Relaxed point defects in Sr2FeC2N2 (Ibam)

Each is one defect in a periodic cell, named by the atoms that it adds and removes. Nearby atoms may have rearranged, and its site needn't be the most stable one. Unless it was free, the lattice is the bulk crystal's, which may come from another functional.

Fe in place of one Sr atom (C20Fe11N20Sr19, charge -1, atomic moments summing to 3 μB), relaxed in r2SCAN:
70
Lattice="-3.7812 -5.1891 -7.6394 -3.7812 5.1891 -7.6394 7.5624 0 -10.1858" pbc="T T T"
Fe -0.006 0.082 -24.178
C 1.204 -0.702 -22.936
Fe 0.008 0.012 -21.638
C -1.165 -0.754 -20.366
C 1.222 0.741 -20.385
N 2.418 1.268 -20.408
Fe 0.071 -0.056 -19.097
Sr 1.104 -3.69 -17.816
Sr -2.592 -1.553 -17.833
N 2.461 -1.442 -17.833
C 1.267 -0.861 -17.834
C -1.112 0.712 -17.824
N -2.308 1.244 -17.818
Sr 2.642 1.483 -17.838
C 2.626 4.439 -17.83
Fe 0.08 -0.068 -16.56
C 2.564 -4.435 -15.259
Sr 2.675 -1.561 -15.286
N -2.362 -1.26 -15.297
C -1.149 -0.77 -15.284
C 1.236 0.729 -15.283
N -5.027 1.145 -15.286
N 2.437 1.26 -15.296
Sr -2.534 1.547 -15.285
Sr 4.99 1.57 -15.296
Sr 1.189 3.618 -15.281
N 1.352 -3.96 -15.246
Fe 0.029 0.002 -14.017
Sr -2.586 -1.529 -12.751
Sr -4.98 1.686 -12.836
N -1.366 -3.898 -12.697
Sr 1.186 -3.627 -12.717
Sr 4.991 -1.556 -12.712
N 2.419 -1.256 -12.733
N -5.162 -1.216 -12.748
C 1.207 -0.75 -12.723
C -1.167 0.771 -12.749
N 5.141 1.245 -12.737
N -2.369 1.291 -12.744
Sr 2.598 1.553 -12.736
Sr -1.19 3.682 -12.73
N 1.401 3.944 -12.729
Fe 0.011 0.006 -11.468
Sr -4.904 -1.555 -10.186
Sr 2.592 -1.537 -10.182
N 5.208 -1.284 -10.171
N -2.402 -1.205 -10.223
C -1.21 -0.724 -10.183
C 1.163 0.754 -10.168
N 2.377 1.26 -10.184
Sr -2.584 1.563 -10.197
N -1.378 3.971 -10.194
C -2.579 4.486 -10.189
Sr -1.198 -3.511 -10.104
Fe -0.007 -0.02 -8.918
C -2.526 -4.369 -7.648
Fe -3.594 -2.737 -7.649
N 2.416 -1.247 -7.645
C 1.182 -0.769 -7.638
C -1.228 0.731 -7.644
N -2.354 1.355 -7.648
Sr 2.569 1.531 -7.62
Sr -1.177 3.688 -7.65
Fe 0.015 0.016 -6.367
N -2.374 -1.193 -5.056
C -1.187 -0.7 -5.102
C 1.199 0.794 -5.106
Fe 0.012 0.051 -3.826
C -1.207 0.768 -2.556
Fe 0.001 0.06 -1.286

Fe in place of one Sr atom (C20Fe11N20Sr19, charge -3, atomic moments summing to 1.1 μB), loosely relaxed in r2SCAN:
70
Lattice="-3.7812 -5.1891 -7.6394 -3.7812 5.1891 -7.6394 7.5624 0 -10.1858" pbc="T T T"
Fe 0.002 0.068 -24.199
C 1.227 -0.683 -22.927
Fe 0.009 0.003 -21.629
C -1.2 -0.766 -20.398
C 1.242 0.743 -20.41
N 2.454 1.252 -20.376
Fe 0.062 -0.06 -19.097
N 2.492 -1.439 -17.868
Sr 1.094 -3.708 -17.822
Sr -2.595 -1.534 -17.819
C 1.284 -0.876 -17.817
C -1.141 0.732 -17.804
N -2.352 1.244 -17.849
Sr 2.619 1.476 -17.827
C 2.607 4.43 -17.808
Fe 0.076 -0.064 -16.575
C 2.555 -4.462 -15.258
N 1.338 -3.975 -15.256
Sr 2.635 -1.568 -15.294
N -2.368 -1.271 -15.289
C -1.155 -0.764 -15.281
C 1.248 0.715 -15.282
N -4.952 1.097 -15.302
N 2.452 1.254 -15.282
Sr -2.482 1.526 -15.281
Sr 4.99 1.589 -15.294
Sr 1.238 3.628 -15.269
Fe 0.034 -0.006 -14.009
Sr -2.576 -1.52 -12.757
C -1.177 0.782 -12.773
Sr -5.018 1.667 -12.847
N -1.361 -3.895 -12.709
Sr 1.198 -3.635 -12.728
Sr 5.002 -1.569 -12.733
N 2.456 -1.254 -12.71
N -5.138 -1.209 -12.749
C 1.234 -0.763 -12.745
N 5.131 1.249 -12.739
N -2.39 1.286 -12.716
Sr 2.583 1.562 -12.737
Sr -1.208 3.682 -12.731
N 1.354 3.948 -12.703
Fe 0.028 0.015 -11.475
Sr -4.902 -1.541 -10.203
Sr 2.599 -1.547 -10.171
N 5.174 -1.277 -10.197
N -2.393 -1.187 -10.236
C -1.201 -0.705 -10.193
C 1.179 0.759 -10.173
N 2.394 1.268 -10.181
Sr -2.592 1.566 -10.187
N -1.379 3.972 -10.186
C -2.58 4.5 -10.181
Sr -1.206 -3.509 -10.092
Fe -0.002 -0.001 -8.919
C -2.479 -4.332 -7.62
Fe -3.637 -2.761 -7.645
N 2.419 -1.239 -7.64
C 1.182 -0.762 -7.635
C -1.232 0.73 -7.642
N -2.367 1.344 -7.638
Sr 2.571 1.532 -7.618
Sr -1.194 3.694 -7.647
Fe 0.008 0.017 -6.365
N -2.399 -1.187 -5.077
C -1.208 -0.694 -5.091
C 1.198 0.799 -5.101
Fe 0.011 0.059 -3.827
C -1.213 0.767 -2.55
Fe -0.003 0.074 -1.274

Fe in place of one C atom (C19Fe11N20Sr20, charge +2, atomic moments summing to 2.6 μB), loosely relaxed in r2SCAN:
70
Lattice="-3.7812 -5.1891 -7.6394 -3.7812 5.1891 -7.6394 7.5624 0 -10.1858" pbc="T T T"
Fe -0.089 -0.196 -24.096
C 1.216 -0.809 -22.821
Fe -0.008 -0.068 -21.579
N 2.405 1.189 -20.358
C -1.213 -0.791 -20.309
C 1.217 0.675 -20.341
Fe 0.012 -0.068 -19.066
C 2.472 4.31 -17.93
Sr 1.176 -3.642 -17.833
Sr -2.592 -1.573 -17.81
N 2.455 -1.232 -17.824
C 1.233 -0.777 -17.803
C -1.169 0.713 -17.811
N -2.366 1.223 -17.824
Sr 2.6 1.524 -17.818
Fe 0.031 -0.032 -16.537
N 1.367 -4.017 -15.271
Sr 2.626 -1.613 -15.311
Sr -4.955 -1.388 -15.273
N -2.389 -1.232 -15.273
C -1.179 -0.757 -15.27
C 1.226 0.708 -15.274
N 2.43 1.208 -15.282
N -5.041 1.374 -15.281
Sr -2.531 1.563 -15.275
Sr 4.963 1.562 -15.28
Sr 1.104 3.541 -15.269
C 2.54 -4.541 -15.164
Fe 0.016 -0.008 -14.003
N 2.384 -1.298 -12.756
N -1.367 -3.933 -12.729
Sr 1.196 -3.663 -12.728
Sr 4.894 -1.651 -12.744
Sr -2.569 -1.543 -12.74
N -5.136 -1.244 -12.685
C 1.193 -0.771 -12.731
C -1.173 0.764 -12.743
N 5.122 1.181 -12.746
N -2.375 1.262 -12.729
Sr 2.589 1.531 -12.736
Sr -4.928 1.562 -12.733
Sr -1.198 3.642 -12.738
N 1.37 3.912 -12.724
Fe 0.025 0.027 -11.469
C -2.579 4.401 -10.272
Sr -1.145 -3.59 -10.169
Sr 2.513 -1.55 -10.195
N 5.048 -1.296 -10.179
N -2.363 -1.211 -10.2
C -1.164 -0.702 -10.197
C 1.222 0.784 -10.214
N 2.433 1.26 -10.193
Sr -2.588 1.57 -10.192
N -1.371 3.963 -10.215
Sr -4.89 -1.638 -10.147
Fe 0.021 0.088 -8.928
C 1.185 -0.699 -7.659
C -1.127 0.91 -7.654
Fe -2.954 -4.023 -7.641
Sr -2.472 -1.288 -7.647
N 2.377 -1.224 -7.646
N -2.341 1.398 -7.646
Sr 2.608 1.577 -7.645
Fe 0.014 0.082 -6.396
C -1.173 -0.723 -5.159
N -2.361 -1.239 -5.085
C 1.213 0.771 -5.095
Fe -0.002 -0.004 -3.865
C -1.266 0.658 -2.603
Fe -0.109 -0.176 -1.367

Fe in place of one C atom (C19Fe11N20Sr20, charge +4), loosely relaxed in r2SCAN:
70
Lattice="-3.7812 -5.1891 -7.6394 -3.7812 5.1891 -7.6394 7.5624 0 -10.1858" pbc="T T T"
Fe -0.04 -0.2 -24.015
C 1.247 -0.815 -22.779
Fe 0.008 -0.086 -21.548
N 2.407 1.196 -20.364
C -1.223 -0.787 -20.275
C 1.236 0.673 -20.344
Fe -0.004 -0.02 -19.062
C 2.462 4.347 -18.01
Sr 1.205 -3.602 -17.849
Sr -2.58 -1.564 -17.801
N 2.422 -1.18 -17.833
C 1.209 -0.734 -17.808
C -1.192 0.746 -17.808
N -2.391 1.238 -17.822
Sr 2.632 1.547 -17.823
Fe 0.016 0.004 -16.537
N 1.409 -4.014 -15.29
Sr 2.599 -1.598 -15.319
N -2.373 -1.228 -15.264
C -1.175 -0.739 -15.272
C 1.221 0.738 -15.278
N 2.423 1.222 -15.292
Sr -2.532 1.584 -15.275
Sr 4.961 1.559 -15.278
Sr 1.095 3.549 -15.282
C 2.562 -4.56 -15.156
Fe 0.013 0.026 -14.003
Sr 4.867 -1.669 -12.755
N 2.365 -1.278 -12.762
N 5.14 1.176 -12.751
Sr -1.186 3.628 -12.753
N -1.379 -3.936 -12.733
Sr 1.197 -3.654 -12.735
Sr -2.549 -1.547 -12.739
N -5.109 -1.232 -12.676
C 1.18 -0.758 -12.735
C -1.187 0.781 -12.737
N -2.391 1.254 -12.73
Sr 2.601 1.535 -12.739
Sr -4.925 1.569 -12.718
N 1.371 3.926 -12.72
Fe 0.018 0.046 -11.466
C -2.557 4.384 -10.29
Sr -1.158 -3.6 -10.178
Sr 2.503 -1.545 -10.2
N -2.353 -1.215 -10.194
N 5.06 -1.238 -10.185
C -1.165 -0.713 -10.213
C 1.221 0.798 -10.209
N 2.427 1.263 -10.189
Sr -2.585 1.568 -10.191
N -1.351 3.964 -10.222
Sr -4.886 -1.654 -10.149
Fe 0.017 0.076 -8.93
N 2.38 -1.203 -7.656
C 1.182 -0.713 -7.664
N -2.343 1.372 -7.651
Fe -2.907 -4.262 -7.592
N -1.317 -3.806 -7.625
Sr -2.531 -1.357 -7.641
C -1.142 0.878 -7.643
Sr 2.615 1.577 -7.648
Sr -1.163 3.751 -7.639
Fe 0.006 0.053 -6.389
C -1.195 -0.733 -5.153
N -2.375 -1.239 -5.077
C 1.216 0.755 -5.092
Fe 0.008 -0.027 -3.872
C -1.267 0.624 -2.619
Fe -0.092 -0.178 -1.398

Fe in place of one C atom (C19Fe11N20Sr20, charge -2), loosely relaxed in r2SCAN:
70
Lattice="-3.7812 -5.1891 -7.6394 -3.7812 5.1891 -7.6394 7.5624 0 -10.1858" pbc="T T T"
Fe -0.089 -0.154 -23.839
C 1.192 -0.818 -22.728
Fe -0.011 -0.015 -21.434
C 1.214 0.738 -20.274
N 2.423 1.238 -20.302
C -1.221 -0.74 -20.242
Fe -0.025 0.034 -18.976
Sr 1.29 -3.672 -17.82
Sr -2.626 -1.56 -17.79
N 2.395 -1.177 -17.782
C -1.236 0.775 -17.755
N -2.444 1.283 -17.771
Sr 2.607 1.657 -17.804
C 2.713 4.479 -17.821
C 1.183 -0.694 -17.746
Fe -0.031 0.033 -16.484
Sr 2.602 -1.593 -15.284
N -2.466 -1.191 -15.26
N 2.405 1.235 -15.266
Sr -2.674 1.62 -15.272
Sr 4.971 1.573 -15.304
Sr 1.176 3.617 -15.278
N 1.344 -3.934 -15.188
C -1.249 -0.7 -15.25
C 1.195 0.743 -15.249
C 2.532 -4.505 -15.078
Fe -0.02 0.015 -13.989
N -1.365 -3.915 -12.797
N 5.129 1.243 -12.805
Sr -1.176 3.635 -12.777
Sr 1.169 -3.62 -12.683
Sr -2.63 -1.564 -12.749
Sr 4.956 -1.58 -12.735
N 2.395 -1.248 -12.745
C 1.192 -0.732 -12.745
C -1.219 0.758 -12.738
N -2.43 1.252 -12.739
Sr -5.036 1.541 -12.719
Sr 2.624 1.58 -12.732
N 1.357 3.927 -12.666
N -5.132 -1.268 -12.631
Fe 0.006 0.024 -11.486
C -2.583 4.371 -10.369
N -1.341 3.928 -10.29
Sr -1.254 -3.65 -10.191
Sr 2.664 -1.525 -10.201
N -2.394 -1.229 -10.22
N 5.2 -1.144 -10.187
C -1.189 -0.718 -10.221
C 1.22 0.763 -10.23
N 2.434 1.26 -10.213
Sr -2.611 1.586 -10.212
Sr -4.95 -1.598 -10.126
Fe 0.012 0.043 -8.979
Sr -2.586 -1.407 -7.663
N 2.406 -1.234 -7.691
C 1.205 -0.709 -7.714
C -1.169 0.827 -7.712
N -2.375 1.347 -7.682
Sr 2.623 1.604 -7.67
Fe -3.1 -4.43 -7.635
N -1.489 -3.832 -7.638
Sr -1.304 3.758 -7.642
Fe 0.001 0.025 -6.489
C -1.212 -0.745 -5.214
C 1.21 0.756 -5.183
N -2.422 -1.249 -5.141
Fe -0.005 -0.014 -4.025
C -1.247 0.677 -2.736
Fe -0.08 -0.155 -1.617

Fe in place of one C atom (C19Fe11N20Sr20, charge +1, atomic moments summing to 4.8 μB), loosely relaxed in r2SCAN:
70
Lattice="-3.7812 -5.1891 -7.6394 -3.7812 5.1891 -7.6394 7.5624 0 -10.1858" pbc="T T T"
Fe -0.138 -0.272 -24.041
C 1.235 -0.787 -22.785
Fe 0.001 -0.07 -21.561
C -1.207 -0.791 -20.309
C 1.219 0.686 -20.336
N 2.412 1.199 -20.348
Fe 0.013 -0.054 -19.053
C 2.503 4.283 -17.854
Sr 1.2 -3.669 -17.835
Sr -2.582 -1.576 -17.805
N 2.449 -1.244 -17.827
C 1.223 -0.784 -17.793
C -1.17 0.72 -17.798
N -2.37 1.23 -17.815
Sr 2.604 1.514 -17.817
Fe 0.024 -0.038 -16.531
N 1.367 -4.015 -15.258
Sr 2.633 -1.608 -15.311
Sr -4.952 -1.371 -15.275
N -2.398 -1.232 -15.268
C -1.188 -0.751 -15.269
C 1.225 0.702 -15.273
N 2.428 1.205 -15.284
N -5.069 1.358 -15.273
Sr -2.557 1.567 -15.269
Sr 4.968 1.581 -15.289
Sr 1.107 3.535 -15.261
C 2.548 -4.524 -15.131
Fe 0.012 -0.004 -14.007
N 2.382 -1.292 -12.758
N 5.141 1.187 -12.755
Sr -1.181 3.644 -12.757
N -1.354 -3.925 -12.744
Sr 1.197 -3.662 -12.715
Sr 4.902 -1.64 -12.745
Sr -2.558 -1.544 -12.739
N -5.122 -1.239 -12.684
C 1.188 -0.765 -12.738
C -1.167 0.768 -12.742
N -2.37 1.269 -12.728
Sr 2.598 1.529 -12.738
Sr -4.942 1.571 -12.739
N 1.37 3.91 -12.707
Fe 0.027 0.027 -11.467
C -2.555 4.424 -10.318
Sr -1.167 -3.606 -10.168
Sr 2.531 -1.547 -10.198
N 5.034 -1.259 -10.181
N -2.368 -1.209 -10.2
C -1.167 -0.7 -10.2
C 1.224 0.787 -10.216
N 2.438 1.264 -10.197
Sr -2.591 1.578 -10.195
N -1.354 3.961 -10.225
Sr -4.894 -1.627 -10.143
Fe 0.018 0.091 -8.939
N 2.372 -1.221 -7.654
C 1.177 -0.697 -7.667
C -1.131 0.911 -7.666
N -2.349 1.403 -7.652
Fe -3.013 -4.068 -7.631
Sr -2.462 -1.307 -7.647
Sr 2.613 1.581 -7.645
Fe 0.01 0.085 -6.407
C -1.189 -0.714 -5.153
N -2.383 -1.227 -5.101
C 1.223 0.775 -5.109
Fe 0.012 -0.008 -3.898
C -1.238 0.672 -2.66
Fe -0.127 -0.247 -1.422

Fe in place of one C atom (C19Fe11N20Sr20, charge -1, atomic moments summing to 4.9 μB), relaxed in r2SCAN:
70
Lattice="-3.7812 -5.1891 -7.6394 -3.7812 5.1891 -7.6394 7.5624 0 -10.1858" pbc="T T T"
Fe -0.151 -0.228 -24.09
C 1.182 -0.786 -22.832
Fe -0.022 -0.032 -21.576
C 1.206 0.699 -20.357
C -1.221 -0.781 -20.334
N 2.411 1.203 -20.338
Fe -0.002 -0.053 -19.068
Sr 1.183 -3.694 -17.833
Sr -2.619 -1.559 -17.806
N 2.437 -1.245 -17.825
C 1.21 -0.784 -17.806
C -1.181 0.72 -17.812
N -2.384 1.238 -17.813
Sr 2.584 1.541 -17.814
C 2.48 4.274 -17.829
Fe 0.011 -0.038 -16.538
N 1.334 -3.986 -15.252
Sr 2.629 -1.619 -15.311
Sr -5.014 -1.341 -15.275
N -2.421 -1.219 -15.27
C -1.206 -0.738 -15.27
C 1.207 0.706 -15.279
N 2.412 1.212 -15.281
Sr -2.565 1.586 -15.274
Sr 4.945 1.6 -15.287
Sr 1.112 3.563 -15.269
C 2.518 -4.534 -15.184
Fe -0.007 0.002 -14.005
N -1.352 -3.902 -12.752
N 2.375 -1.285 -12.759
N 5.105 1.206 -12.753
Sr 1.188 -3.659 -12.717
Sr 4.907 -1.625 -12.747
Sr -2.599 -1.537 -12.738
N -5.156 -1.236 -12.681
C 1.178 -0.756 -12.736
C -1.188 0.778 -12.743
N -2.394 1.281 -12.721
Sr -4.988 1.574 -12.736
Sr 2.582 1.556 -12.746
Sr -1.204 3.673 -12.745
N 1.344 3.919 -12.706
Fe 0.014 0.037 -11.47
C -2.604 4.427 -10.265
Sr -1.194 -3.602 -10.166
Sr 2.521 -1.544 -10.196
N 5.008 -1.326 -10.187
N -2.385 -1.19 -10.206
C -1.182 -0.675 -10.192
C 1.208 0.797 -10.214
N 2.422 1.28 -10.203
Sr -2.623 1.608 -10.178
N -1.381 3.967 -10.229
Sr -4.919 -1.62 -10.148
Fe 0.01 0.105 -8.93
N 2.369 -1.214 -7.651
C 1.173 -0.679 -7.657
C -1.138 0.922 -7.655
Sr 2.602 1.602 -7.653
Fe -3.005 -4.006 -7.633
N -1.255 -3.762 -7.634
Sr -2.464 -1.281 -7.65
N -2.357 1.407 -7.641
Fe 0.009 0.098 -6.393
N -2.403 -1.21 -5.106
C -1.2 -0.696 -5.128
C 1.211 0.807 -5.088
Fe -0.006 0.033 -3.882
C -1.267 0.677 -2.631
Fe -0.155 -0.219 -1.371

Fe in place of one C atom (C19Fe11N20Sr20, charge -3, atomic moments summing to 1 μB), loosely relaxed in r2SCAN:
70
Lattice="-3.7812 -5.1891 -7.6394 -3.7812 5.1891 -7.6394 7.5624 0 -10.1858" pbc="T T T"
Fe -0.1 -0.154 -23.793
C 1.188 -0.818 -22.71
Fe -0.021 -0.002 -21.411
C 1.212 0.737 -20.262
N 2.424 1.232 -20.295
C -1.227 -0.735 -20.232
Fe -0.029 0.033 -18.957
Sr 1.288 -3.693 -17.822
Sr -2.631 -1.559 -17.791
N 2.407 -1.168 -17.777
N -2.449 1.284 -17.766
Sr 2.615 1.662 -17.801
C 2.752 4.474 -17.822
C 1.195 -0.69 -17.74
C -1.24 0.776 -17.746
Fe -0.028 0.033 -16.481
Sr 2.607 -1.605 -15.283
N -2.453 -1.2 -15.257
N 2.407 1.233 -15.264
Sr -2.687 1.609 -15.271
Sr 4.978 1.58 -15.319
Sr 1.193 3.629 -15.283
N 1.318 -3.919 -15.17
C -1.241 -0.699 -15.246
C 1.197 0.742 -15.247
C 2.511 -4.492 -15.067
Fe -0.016 0.018 -13.984
N -1.366 -3.912 -12.804
N 5.108 1.257 -12.822
Sr -1.183 3.638 -12.788
Sr 1.162 -3.617 -12.671
Sr -2.631 -1.564 -12.741
Sr 4.976 -1.572 -12.735
N 2.401 -1.244 -12.745
C 1.197 -0.728 -12.743
C -1.218 0.754 -12.735
N -2.43 1.251 -12.737
Sr -5.051 1.522 -12.733
Sr 2.62 1.586 -12.734
N 1.35 3.929 -12.654
N -5.13 -1.266 -12.61
Fe 0.008 0.024 -11.487
C -2.585 4.372 -10.383
N -1.338 3.927 -10.306
Sr -1.271 -3.669 -10.179
Sr 2.69 -1.531 -10.201
N -2.393 -1.228 -10.222
N 5.224 -1.156 -10.187
C -1.188 -0.717 -10.222
C 1.225 0.755 -10.231
N 2.439 1.253 -10.213
Sr -2.611 1.594 -10.214
Sr -4.962 -1.608 -10.118
Fe 0.015 0.045 -8.984
Sr -2.558 -1.452 -7.666
N 2.412 -1.233 -7.7
C 1.209 -0.711 -7.722
C -1.175 0.824 -7.723
N -2.378 1.345 -7.69
Sr 2.62 1.602 -7.667
Fe -3.154 -4.4 -7.635
N -1.443 -3.884 -7.639
Sr -1.317 3.796 -7.64
Fe 0.002 0.029 -6.508
N -2.423 -1.246 -5.153
C -1.213 -0.74 -5.226
C 1.208 0.757 -5.194
Fe -0.01 -0.003 -4.049
C -1.264 0.69 -2.748
Fe -0.089 -0.152 -1.663

Fe in place of one N atom (C20Fe11N19Sr20, charge +1, atomic moments summing to 3.5 μB), loosely relaxed in r2SCAN:
70
Lattice="-3.7812 -5.1891 -7.6394 -3.7812 5.1891 -7.6394 7.5624 0 -10.1858" pbc="T T T"
Fe -0.022 0.02 -24.191
C 1.179 -0.71 -22.905
Fe -0.03 0.013 -21.645
C -1.213 -0.767 -20.382
C 1.146 0.772 -20.369
N 2.35 1.287 -20.389
Fe -0.032 -0.022 -19.102
Sr 1.142 -3.654 -17.805
Sr -2.63 -1.603 -17.808
N 2.335 -1.327 -17.826
C 1.141 -0.803 -17.827
C -1.221 0.715 -17.829
N -2.426 1.215 -17.827
Sr 2.37 1.569 -17.828
C 2.564 4.455 -17.822
Fe -0.021 -0.015 -16.554
C 2.553 -4.424 -15.276
N 1.344 -3.934 -15.267
Sr 2.573 -1.525 -15.281
Sr -4.942 -1.424 -15.268
N -2.394 -1.248 -15.266
C -1.184 -0.765 -15.269
C 1.162 0.756 -15.276
N -5.161 1.199 -15.29
N 2.364 1.274 -15.26
Sr -2.615 1.48 -15.289
Sr 1.192 3.647 -15.267
Sr 4.889 1.67 -15.142
Fe -0.011 -0.01 -14.003
Sr 4.955 -1.514 -12.766
N -1.354 -3.972 -12.736
Sr 1.19 -3.638 -12.737
Sr -2.627 -1.589 -12.726
N 2.395 -1.253 -12.744
N -5.174 -1.197 -12.712
C 1.187 -0.764 -12.738
C -1.216 0.727 -12.735
N -2.427 1.221 -12.748
N 5.149 1.27 -12.69
Sr 2.561 1.548 -12.707
Sr -4.976 1.582 -12.749
Sr -1.171 3.592 -12.741
N 1.366 3.91 -12.726
Fe -0.014 -0.019 -11.467
Sr -2.658 1.615 -10.269
Sr -1.17 -3.627 -10.198
Sr 2.59 -1.61 -10.206
Sr -4.986 -1.492 -10.168
N -2.409 -1.244 -10.166
N 5.133 -1.223 -10.194
C -1.208 -0.744 -10.199
C 1.221 0.679 -10.242
N 2.404 1.207 -10.176
N -1.398 3.95 -10.208
C -2.597 4.456 -10.196
Fe 0.034 -0.015 -8.923
Sr -2.743 -1.838 -7.656
N 2.386 -1.346 -7.651
C -0.43 1.22 -7.67
C -2.6 -4.479 -7.642
C 1.185 -0.891 -7.644
Fe -2.148 0.821 -7.597
Sr 2.543 1.555 -7.637
Fe 0.046 0.012 -6.372
N -2.409 -1.202 -5.142
C -1.21 -0.695 -5.095
C 1.235 0.706 -5.051
Fe -0.014 0.023 -3.821
C -1.204 0.78 -2.542
Fe -0.014 0.001 -1.276

Fe in place of one N atom (C20Fe11N19Sr20, charge +3, atomic moments summing to 2.2 μB), loosely relaxed in r2SCAN:
70
Lattice="-3.7812 -5.1891 -7.6394 -3.7812 5.1891 -7.6394 7.5624 0 -10.1858" pbc="T T T"
Fe 0.005 0.012 -24.206
Fe 0.012 0.068 -21.673
C -1.172 -0.734 -20.414
C 1.173 0.814 -20.378
N 2.381 1.311 -20.386
Fe -0.001 0.003 -19.116
N 2.361 -1.292 -17.858
C 1.168 -0.773 -17.853
Sr 1.141 -3.634 -17.822
Sr -2.611 -1.556 -17.834
C -1.196 0.733 -17.845
N -2.396 1.227 -17.83
Sr 2.4 1.611 -17.827
C 2.565 4.476 -17.834
Fe -0.005 -0.005 -16.573
C 2.577 -4.401 -15.31
N 1.372 -3.916 -15.289
Sr 2.549 -1.489 -15.308
N -2.367 -1.297 -15.292
C -1.174 -0.779 -15.291
C -6.29 0.587 -15.281
C 1.139 0.802 -15.287
N -5.078 1.063 -15.294
N 2.321 1.342 -15.257
Sr -2.577 1.492 -15.268
Sr 1.175 3.709 -15.297
Sr 4.721 2.013 -14.988
Fe -0.014 -0.005 -14.022
Sr 1.217 -3.628 -12.75
Sr 4.962 -1.482 -12.816
N 2.402 -1.239 -12.761
C 1.194 -0.768 -12.766
Sr -4.906 1.682 -12.757
N 1.411 3.943 -12.751
N -1.347 -3.977 -12.742
Sr -2.585 -1.564 -12.745
N -5.097 -1.078 -12.738
C -6.3 -0.589 -12.746
C -1.197 0.729 -12.728
N -2.384 1.254 -12.673
N 5.181 1.296 -12.674
Sr 2.516 1.543 -12.684
Sr -1.169 3.592 -12.731
Fe 0.005 -0.043 -11.491
C -1.183 -0.81 -10.254
Sr -1.131 -3.708 -10.215
Sr 2.606 -1.603 -10.216
Sr -4.986 -1.435 -10.203
N -2.373 -1.313 -10.2
N 5.134 -1.186 -10.231
C 1.2 0.697 -10.224
N 2.375 1.231 -10.169
N -1.431 3.878 -10.202
C -2.612 4.408 -10.196
Sr -2.606 1.501 -10.097
Fe -0.009 -0.045 -8.969
Sr -2.839 -2.061 -7.833
C -1.013 0.839 -7.793
N 2.387 -1.282 -7.656
C 1.2 -0.794 -7.647
Sr 2.588 1.546 -7.634
Sr -1.119 3.558 -7.61
Fe -2.35 0.318 -6.721
Fe 0.006 0.059 -6.395
N -2.474 -1.054 -5.29
C -1.238 -0.6 -5.086
C 1.24 0.726 -5.095
Fe -0.025 0.037 -3.826
C -1.185 0.795 -2.514
Fe 0.015 -0.013 -1.278

Fe in place of one N atom (C20Fe11N19Sr20, charge -1, atomic moments summing to 4 μB), loosely relaxed in r2SCAN:
70
Lattice="-3.7812 -5.1891 -7.6394 -3.7812 5.1891 -7.6394 7.5624 0 -10.1858" pbc="T T T"
Fe -0.022 0.044 -24.177
C 1.177 -0.703 -22.903
Fe -0.036 0.014 -21.642
C -1.216 -0.761 -20.375
C 1.143 0.771 -20.371
N 2.343 1.292 -20.395
Fe -0.033 -0.013 -19.102
Sr 1.142 -3.64 -17.8
Sr -2.636 -1.619 -17.797
N 2.342 -1.319 -17.83
C 1.152 -0.787 -17.83
C -1.223 0.718 -17.827
N -2.429 1.221 -17.828
Sr 2.438 1.571 -17.828
C 2.576 4.479 -17.819
Fe -0.018 -0.012 -16.561
C 2.551 -4.411 -15.27
N 1.34 -3.92 -15.261
Sr 2.582 -1.521 -15.288
N -2.409 -1.209 -15.276
C -1.192 -0.75 -15.277
C 1.164 0.757 -15.28
N -5.159 1.237 -15.276
N 2.365 1.282 -15.266
Sr -2.615 1.513 -15.29
Sr 1.199 3.649 -15.266
Sr 4.91 1.637 -15.171
Fe -0.005 -0.015 -14.016
Sr 4.967 -1.507 -12.75
N 2.415 -1.254 -12.757
N -2.438 1.208 -12.768
N -1.327 -3.97 -12.697
Sr 1.174 -3.629 -12.736
Sr -2.635 -1.605 -12.749
N -5.177 -1.198 -12.707
C 1.197 -0.768 -12.744
C -1.223 0.714 -12.738
N 5.128 1.269 -12.684
Sr 2.556 1.541 -12.723
Sr -4.969 1.592 -12.747
Sr -1.183 3.593 -12.736
N 1.362 3.912 -12.717
Fe -0.004 -0.023 -11.493
Sr -2.651 1.606 -10.282
Sr -1.178 -3.612 -10.186
Sr 2.598 -1.597 -10.203
Sr -4.981 -1.504 -10.169
N -2.439 -1.232 -10.205
N 5.148 -1.215 -10.184
C -1.224 -0.75 -10.198
C 1.236 0.68 -10.243
N 2.431 1.212 -10.209
N -1.39 3.956 -10.194
C -2.593 4.466 -10.188
Fe 0.077 -0.071 -8.966
Sr -2.692 -1.749 -7.655
N 2.44 -1.348 -7.652
C -0.207 1.252 -7.668
C -2.599 -4.44 -7.632
C 1.225 -0.885 -7.64
Fe -1.931 0.886 -7.624
Sr 2.507 1.541 -7.631
Sr -1.19 3.758 -7.628
Fe 0.092 -0.048 -6.327
N -2.425 -1.215 -5.101
C -1.216 -0.714 -5.091
C 1.251 0.706 -5.053
Fe -0.01 0.029 -3.792
C -1.216 0.784 -2.542
Fe -0.011 0.034 -1.262
